Relaxed structures: TiN on AlSb(110)

The contact is strained to fit the semiconductor's face, in one or more orientations, and the learned potential PET-MAD chose the terminations. DFT then relaxed each cell, with the semiconductor's middle held.

A periodic cell with two interfaces (Al25N42Sb24Ti42), relaxed in r2SCAN:
133
Lattice="0 6.1803 0 -8.7402 0 0 -1.4432 2.4803 42.4733" pbc="T T T"
Sb -6.555 1.545 1.093
Sb -2.185 1.545 1.093
Al -8.74 6.18 1.093
Al -4.37 6.18 1.093
Al -6.555 3.09 3.278
Al -2.185 3.09 3.278
Sb -8.74 4.635 3.278
Sb -4.37 4.635 3.278
Sb -6.555 1.545 5.463
Sb -2.185 1.545 5.463
Al -8.74 6.18 5.463
Al -4.37 6.18 5.463
Al -2.183 3.111 7.646
Sb -8.706 4.618 7.645
Sb -4.401 4.616 7.644
Al -6.554 3.025 7.744
Sb -2.182 1.46 9.75
Al -8.696 6.178 9.816
Al -4.409 6.182 9.81
Sb -6.553 1.584 10.081
Sb -8.86 4.575 11.927
Sb -4.246 4.582 11.922
Al -2.188 2.833 12.018
Al -6.549 3.335 12.329
N -6.541 3.146 14.303
Ti -8.06 4.842 14.688
Ti -5.017 4.84 14.683
N -6.539 6.331 14.7
N -3.624 6.373 14.731
N -0.713 6.375 14.724
Ti -8.03 1.665 14.802
Ti -5.047 1.664 14.799
Ti -2.166 1.692 14.755
N -3.643 3.237 14.785
N -0.693 3.232 14.799
Ti -2.165 4.807 14.751
N -7.988 1.7 16.791
N -5.09 1.7 16.794
N -2.172 1.706 16.821
Ti -3.652 3.249 16.825
Ti -0.693 3.247 16.841
N -8.002 4.792 16.802
N -5.075 4.793 16.802
N -2.17 4.786 16.794
Ti -6.533 6.296 16.829
Ti -0.687 6.324 16.848
Ti -6.532 3.285 16.858
Ti -3.658 6.325 16.851
Ti -8.028 1.696 18.934
Ti -5.067 1.696 18.936
N -6.544 3.247 18.92
N -0.709 3.246 18.949
Ti -8.028 4.797 18.946
Ti -5.064 4.787 18.948
Ti -2.154 4.792 18.948
N -6.541 6.331 18.946
Ti -2.157 1.712 18.979
N -3.625 3.248 18.951
N -3.62 6.334 18.966
N -0.718 6.339 18.968
Ti -6.516 3.247 21.049
N -7.991 1.699 21.068
N -5.086 1.701 21.061
N -2.175 1.699 21.069
Ti -9.452 3.246 21.055
Ti -3.656 3.254 21.075
N -7.991 4.789 21.065
N -5.084 4.792 21.071
N -2.175 4.79 21.075
Ti -9.454 6.33 21.083
Ti -6.513 6.329 21.076
Ti -3.652 6.338 21.07
Ti -8.019 1.704 23.201
Ti -5.087 1.688 23.188
Ti -2.147 1.691 23.174
N -9.452 3.246 23.177
N -6.546 3.243 23.164
N -3.626 3.241 23.185
Ti -8.017 4.794 23.18
Ti -5.09 4.791 23.195
Ti -2.145 4.792 23.202
N -9.452 6.333 23.189
N -6.547 6.337 23.187
N -3.625 6.331 23.204
N -7.998 1.693 25.326
N -5.094 1.703 25.308
N -2.163 1.701 25.311
Ti -9.468 3.246 25.306
Ti -6.519 3.243 25.297
Ti -3.638 3.239 25.296
N -7.998 4.788 25.32
N -5.083 4.791 25.339
N -2.175 4.797 25.343
Ti -9.462 6.324 25.291
Ti -6.522 6.322 25.298
Ti -3.642 6.361 25.349
Ti -8.002 1.699 27.327
Ti -5.156 1.734 27.375
Ti -2.102 1.738 27.375
N -6.529 3.249 27.418
N -3.629 3.237 27.359
N -9.468 3.25 27.425
Ti -8 4.772 27.428
Ti -5.125 4.751 27.364
Ti -2.128 4.751 27.361
N -9.454 6.327 27.414
N -6.543 6.33 27.418
N -3.629 6.357 27.515
Al -3.627 6.791 29.415
Al -5.644 2.424 30.332
Al -1.61 2.422 30.333
Sb -7.997 3.895 30.281
Sb -3.627 4.308 30.496
Al -7.997 5.498 32.496
Sb -5.827 7.14 32.622
Sb -1.427 7.14 32.623
Al -3.627 5.641 32.808
Al -5.855 2.484 34.825
Al -1.4 2.484 34.825
Sb -7.997 4.077 34.79
Sb -3.628 3.974 34.866
Al -7.998 5.57 37.011
Al -3.628 5.57 37.011
Sb -5.813 7.115 37.011
Sb -1.443 7.115 37.011
Al -5.813 2.48 39.196
Al -1.443 2.48 39.196
Sb -7.998 4.025 39.196
Sb -3.628 4.025 39.196
Al -7.998 5.57 41.381
Al -3.628 5.57 41.381
Sb -5.813 7.115 41.381
Sb -1.443 7.115 41.381

A periodic cell with two interfaces (Al27N34Sb26Ti34), relaxed in r2SCAN:
121
Lattice="4.3701 6.1803 0 -4.3701 6.1803 0 0.0535 2.2022 41.5873" pbc="T T T"
Al 0 6.18 1.093
Sb -2.185 7.725 1.093
Sb 2.185 7.725 1.093
Al 0 12.361 1.093
Sb 0 4.635 3.278
Al -2.185 9.27 3.278
Al 2.185 9.27 3.278
Sb 0 10.816 3.278
Al 0 6.18 5.463
Sb -2.185 7.725 5.463
Sb 2.185 7.725 5.463
Al 0 12.361 5.463
Sb 0 4.635 7.648
Al -2.186 9.268 7.638
Al 2.185 9.268 7.638
Sb 0 10.814 7.647
Al 0 6.164 9.845
Sb -2.186 7.711 9.805
Sb 2.185 7.711 9.806
Al 0 12.343 9.843
Al -2.186 9.249 11.976
Al 2.186 9.25 11.977
Sb 0 10.816 12.048
Sb 0.001 4.639 12.051
Al 0.004 6.309 14.176
Al 0.002 12.483 14.174
Sb -2.185 7.947 14.299
Sb 2.189 7.949 14.3
N 0.005 5.426 15.873
N 0.003 11.6 15.869
Ti 2.19 5.447 16.106
Ti -2.181 5.454 16.105
N -2.176 10.116 17.349
N 2.185 10.113 17.346
Ti -0.005 3.998 17.389
N -2.178 6.887 17.395
N 2.189 6.885 17.396
Ti 0.013 10.184 17.386
Ti 0.008 6.856 17.459
Ti 0.003 13.039 17.457
N 0.005 2.33 18.745
Ti -2.177 8.513 18.669
N 0.005 8.513 18.745
Ti 2.186 8.514 18.664
N 0.004 5.4 18.831
N 0.005 11.581 18.83
Ti -2.183 5.404 18.916
Ti 2.192 5.403 18.919
Ti 0.004 3.837 20.25
Ti 0.004 6.948 20.286
N -2.179 6.972 20.305
N 2.191 6.971 20.305
N -2.182 10.006 20.294
Ti 0.003 10.022 20.271
N 2.19 10.007 20.295
Ti 0.004 13.139 20.281
N 0.005 2.314 21.744
Ti -2.199 8.484 21.731
N 0.003 8.495 21.73
Ti 2.207 8.479 21.733
N 0.005 11.575 21.75
Ti -2.163 5.402 21.768
N 0.005 5.394 21.762
Ti 2.172 5.397 21.765
Ti 0.008 3.851 23.249
N -2.181 6.941 23.22
N 2.187 6.94 23.221
Ti 0.01 6.973 23.221
N -2.188 10.026 23.213
N 2.196 10.027 23.212
Ti 0.003 13.095 23.213
Ti -0.003 10.025 23.262
N 0.002 2.302 24.68
Ti -2.163 5.376 24.701
N 0.003 5.391 24.688
Ti 2.173 5.379 24.697
Ti -2.194 8.499 24.706
N 0.002 8.506 24.671
Ti 2.207 8.503 24.71
N 0.002 11.551 24.681
Ti 0.004 6.98 26.075
Ti 0.01 13.08 26.078
N -2.188 6.941 26.169
N 2.181 6.935 26.17
N -2.2 10.027 26.216
Ti 0.027 10.017 26.155
N 2.197 10.028 26.202
Ti -0.019 3.828 26.252
Ti -2.094 5.389 27.529
Ti 2.045 5.394 27.542
Ti 2.262 8.465 27.543
N 0.016 2.148 27.598
N 0.019 5.532 27.608
Ti -2.315 8.458 27.556
N 0.025 8.466 27.72
N 0.03 11.582 27.746
Al -0.306 6.932 28.936
Al 0.033 10.021 28.932
Al -0.31 13.145 28.939
Sb -2.394 9.896 29.903
Sb 2.483 9.916 29.879
Sb 0.073 6.87 31.67
Sb 0.071 12.972 31.657
Al -2.093 5.334 31.945
Al 2.235 5.333 31.945
Al 0.045 2.174 33.89
Al 0.044 8.385 33.907
Sb -2.149 9.888 34.013
Sb 2.24 9.888 34.012
Al -2.132 5.292 36.125
Al 2.239 5.292 36.125
Sb 0.053 6.837 36.125
Sb 0.053 13.018 36.125
Al 0.053 2.202 38.31
Al 0.053 8.383 38.31
Sb -2.132 9.928 38.31
Sb 2.239 9.928 38.31
Al -2.132 5.292 40.495
Al 2.239 5.292 40.495
Sb 0.053 6.837 40.495
Sb 0.053 13.018 40.495
